Relaxed structures: Ca(001) on Al-ended V2AlC(0001) (211 MAX structure)

The metal film is strained to fit the substrate, and the learned potential PET-MAD placed it. DFT then relaxed the substrate's upper half and the film's two nearest planes, with the rest of the film rigid.

The interface (24 Al, 24 C, 24 Ca and 48 V atoms), relaxed in r2SCAN+rVV10:
120
Lattice="-4.3199 7.4824 0 -7.1999 -7.4824 0 0 0 33.4119" pbc="T T F"
V -7.202 -5.817 5.5
V -8.642 -3.323 5.5
V -5.762 -3.323 5.5
V -10.082 -0.829 5.5
V -7.202 -0.829 5.5
V -4.322 -0.829 5.5
V -1.442 -0.829 5.5
V -8.642 1.665 5.5
V -5.762 1.665 5.5
V -2.882 1.665 5.5
V -7.202 4.159 5.5
V -4.322 4.159 5.5
C -5.762 -4.986 6.545
C -7.202 -2.492 6.545
C -4.322 -2.492 6.545
C -8.642 0.002 6.545
C -5.762 0.002 6.545
C -2.882 0.002 6.545
C -0.002 0.002 6.545
C -7.202 2.496 6.545
C -4.322 2.496 6.545
C -1.442 2.496 6.545
C -5.762 4.99 6.545
C -2.882 4.99 6.545
V -7.202 -4.155 7.694
V -4.322 -4.155 7.694
V -8.642 -1.661 7.694
V -5.762 -1.661 7.694
V -2.882 -1.661 7.694
V -10.082 0.833 7.694
V -7.202 0.833 7.694
V -4.322 0.833 7.694
V -1.442 0.833 7.694
V -5.762 3.327 7.694
V -2.882 3.327 7.694
V -4.322 5.821 7.694
Al -7.2 -5.82 9.853
Al -8.64 -3.325 9.853
Al -5.76 -3.325 9.853
Al -10.08 -0.831 9.853
Al -7.2 -0.831 9.853
Al -4.32 -0.831 9.853
Al -1.44 -0.831 9.853
Al -8.64 1.663 9.853
Al -5.76 1.663 9.853
Al -2.88 1.663 9.853
Al -7.2 4.157 9.853
Al -4.32 4.157 9.853
V -7.2 -4.162 12.003
V -4.323 -4.159 12.006
V -8.64 -1.665 11.991
V -5.762 -1.662 11.994
V -2.881 -1.663 11.996
V -10.084 0.839 12
V -7.202 0.843 11.998
V -4.318 0.839 12.003
V -1.439 0.834 12.003
V -5.761 3.319 12.01
V -2.879 3.315 12.007
V -4.32 5.816 11.993
C -5.759 -4.993 13.14
C -10.073 -2.502 13.12
C -7.201 -2.491 13.123
C -4.329 -2.488 13.126
C -8.649 0.012 13.114
C -5.759 0.013 13.115
C -2.871 0.005 13.125
C -0.002 0.004 13.125
C -7.2 2.493 13.144
C -4.321 2.486 13.147
C -1.44 2.481 13.14
C -5.76 4.982 13.125
V -8.63 -3.341 14.241
V -5.77 -3.331 14.245
V -10.083 -0.835 14.219
V -7.208 -0.805 14.21
V -4.317 -0.808 14.224
V -1.432 -0.839 14.237
V -7.212 4.161 14.24
V -4.311 4.152 14.241
V -7.196 -5.822 14.27
V -8.637 1.664 14.27
V -5.764 1.658 14.279
V -2.88 1.653 14.277
Al -5.789 -1.608 16.25
Al -8.585 -1.667 16.276
Al -2.944 -1.65 16.355
Al -10.078 0.748 16.413
Al -1.408 0.746 16.425
Al -5.773 3.421 16.394
Al -4.277 5.784 16.393
Al -4.295 -4.094 16.478
Al -4.304 0.807 16.549
Al -2.908 3.35 16.465
Al -7.19 -4.154 16.564
Al -7.23 0.801 16.552
Ca -5.273 -5.478 19.235
Ca -9.382 -1.75 19.176
Ca -5.422 -1.723 19.189
Ca -5.738 2.032 19.235
Ca -1.921 1.99 19.231
Ca -5.935 5.736 19.169
Ca -7.28 -3.601 22.184
Ca -11.381 0.117 22.214
Ca -7.539 0.124 22.195
Ca -3.695 0.127 22.208
Ca -7.757 3.888 22.214
Ca -3.917 3.879 22.224
Ca -9.326 -1.738 25.14
Ca -5.486 -1.738 25.14
Ca -9.566 2.003 25.14
Ca -5.726 2.004 25.14
Ca -1.886 2.004 25.14
Ca -5.966 5.745 25.14
Ca -7.286 -3.608 27.914
Ca -11.366 0.133 27.914
Ca -7.526 0.133 27.914
Ca -3.686 0.133 27.914
Ca -7.766 3.874 27.914
Ca -3.926 3.874 27.914

The strained film alone (24 Ca atoms), relaxed in r2SCAN+rVV10:
24
Lattice="-4.3199 7.4824 0 -7.1999 -7.4824 0 0 0 33.4119" pbc="T T F"
Ca -9.304 -1.736 19.459
Ca -5.459 -1.736 19.456
Ca -9.592 2.001 19.46
Ca -5.752 2.003 19.46
Ca -1.913 2.001 19.46
Ca -5.938 5.745 19.463
Ca -7.287 -3.606 22.251
Ca -11.366 0.133 22.258
Ca -7.526 0.131 22.254
Ca -3.686 0.131 22.258
Ca -7.768 3.875 22.254
Ca -3.927 3.875 22.256
Ca -9.326 -1.738 25.14
Ca -5.486 -1.738 25.14
Ca -9.566 2.003 25.14
Ca -5.726 2.004 25.14
Ca -1.886 2.004 25.14
Ca -5.966 5.745 25.14
Ca -7.286 -3.608 27.914
Ca -11.366 0.133 27.914
Ca -7.526 0.133 27.914
Ca -3.686 0.133 27.914
Ca -7.766 3.874 27.914
Ca -3.926 3.874 27.914

The substrate's slab alone (24 Al, 24 C and 48 V atoms), relaxed in r2SCAN+rVV10:
96
Lattice="-4.3199 7.4824 0 -7.1999 -7.4824 0 0 0 33.4119" pbc="T T F"
V -7.202 -5.817 5.5
V -8.642 -3.323 5.5
V -5.762 -3.323 5.5
V -10.082 -0.829 5.5
V -7.202 -0.829 5.5
V -4.322 -0.829 5.5
V -1.442 -0.829 5.5
V -8.642 1.665 5.5
V -5.762 1.665 5.5
V -2.882 1.665 5.5
V -7.202 4.159 5.5
V -4.322 4.159 5.5
C -5.762 -4.986 6.545
C -7.202 -2.492 6.545
C -4.322 -2.492 6.545
C -8.642 0.002 6.545
C -5.762 0.002 6.545
C -2.882 0.002 6.545
C -0.002 0.002 6.545
C -7.202 2.496 6.545
C -4.322 2.496 6.545
C -1.442 2.496 6.545
C -5.762 4.99 6.545
C -2.882 4.99 6.545
V -7.202 -4.155 7.695
V -4.322 -4.155 7.695
V -8.642 -1.661 7.695
V -5.762 -1.661 7.695
V -2.882 -1.661 7.695
V -10.082 0.833 7.695
V -7.202 0.833 7.695
V -4.322 0.833 7.695
V -1.442 0.833 7.695
V -5.762 3.327 7.695
V -2.882 3.327 7.695
V -4.322 5.821 7.695
Al -7.2 -5.82 9.853
Al -8.64 -3.325 9.853
Al -5.76 -3.325 9.853
Al -10.08 -0.831 9.853
Al -7.2 -0.831 9.853
Al -4.32 -0.831 9.853
Al -1.44 -0.831 9.853
Al -8.64 1.663 9.853
Al -5.76 1.663 9.853
Al -2.88 1.663 9.853
Al -7.2 4.157 9.853
Al -4.32 4.157 9.853
V -7.2 -4.157 12.003
V -4.32 -4.157 12.003
V -8.64 -1.663 12.003
V -5.76 -1.663 12.003
V -2.88 -1.663 12.003
V -10.08 0.831 12.003
V -7.2 0.831 12.003
V -4.32 0.831 12.003
V -1.44 0.831 12.003
V -5.76 3.326 12.003
V -2.88 3.326 12.003
V -4.32 5.82 12.003
C -5.76 -4.988 13.129
C -7.2 -2.494 13.129
C -4.32 -2.494 13.129
C -8.64 0 13.129
C -5.76 0 13.129
C -2.88 0 13.129
C 0 0 13.129
C -7.2 2.494 13.129
C -4.32 2.494 13.129
C -1.44 2.494 13.129
C -5.76 4.988 13.129
C -2.88 4.988 13.129
V -7.2 -5.82 14.257
V -8.64 -3.326 14.257
V -5.76 -3.326 14.257
V -10.08 -0.832 14.257
V -7.2 -0.832 14.257
V -4.32 -0.832 14.257
V -1.44 -0.831 14.257
V -8.64 1.663 14.257
V -5.76 1.663 14.257
V -2.88 1.663 14.257
V -7.2 4.157 14.257
V -4.32 4.157 14.257
Al -7.199 -4.156 16.409
Al -4.319 -4.156 16.409
Al -8.639 -1.662 16.409
Al -5.759 -1.662 16.409
Al -2.879 -1.662 16.409
Al -10.079 0.833 16.409
Al -7.199 0.833 16.409
Al -4.319 0.832 16.409
Al -1.439 0.833 16.409
Al -5.759 3.327 16.409
Al -2.879 3.327 16.409
Al -4.319 5.821 16.409

The strained film alone (24 Ca atoms), relaxed in r2SCAN+rVV10:
24
Lattice="-4.3199 7.4824 0 -7.1999 -7.4824 0 0 0 33.4119" pbc="T T F"
Ca -9.334 -1.752 18.498
Ca -5.495 -1.752 18.498
Ca -9.574 1.989 18.498
Ca -5.735 1.989 18.498
Ca -1.895 1.989 18.498
Ca -5.974 5.73 18.498
Ca -7.293 -3.619 21.325
Ca -11.373 0.122 21.325
Ca -7.533 0.122 21.325
Ca -3.693 0.122 21.325
Ca -7.773 3.863 21.325
Ca -3.933 3.863 21.325
Ca -9.33 -1.748 24.239
Ca -5.49 -1.748 24.239
Ca -9.57 1.993 24.239
Ca -5.73 1.993 24.239
Ca -1.89 1.993 24.239
Ca -5.97 5.734 24.239
Ca -7.29 -3.619 27.013
Ca -11.37 0.122 27.013
Ca -7.53 0.122 27.013
Ca -3.69 0.123 27.013
Ca -7.77 3.864 27.013
Ca -3.93 3.864 27.013
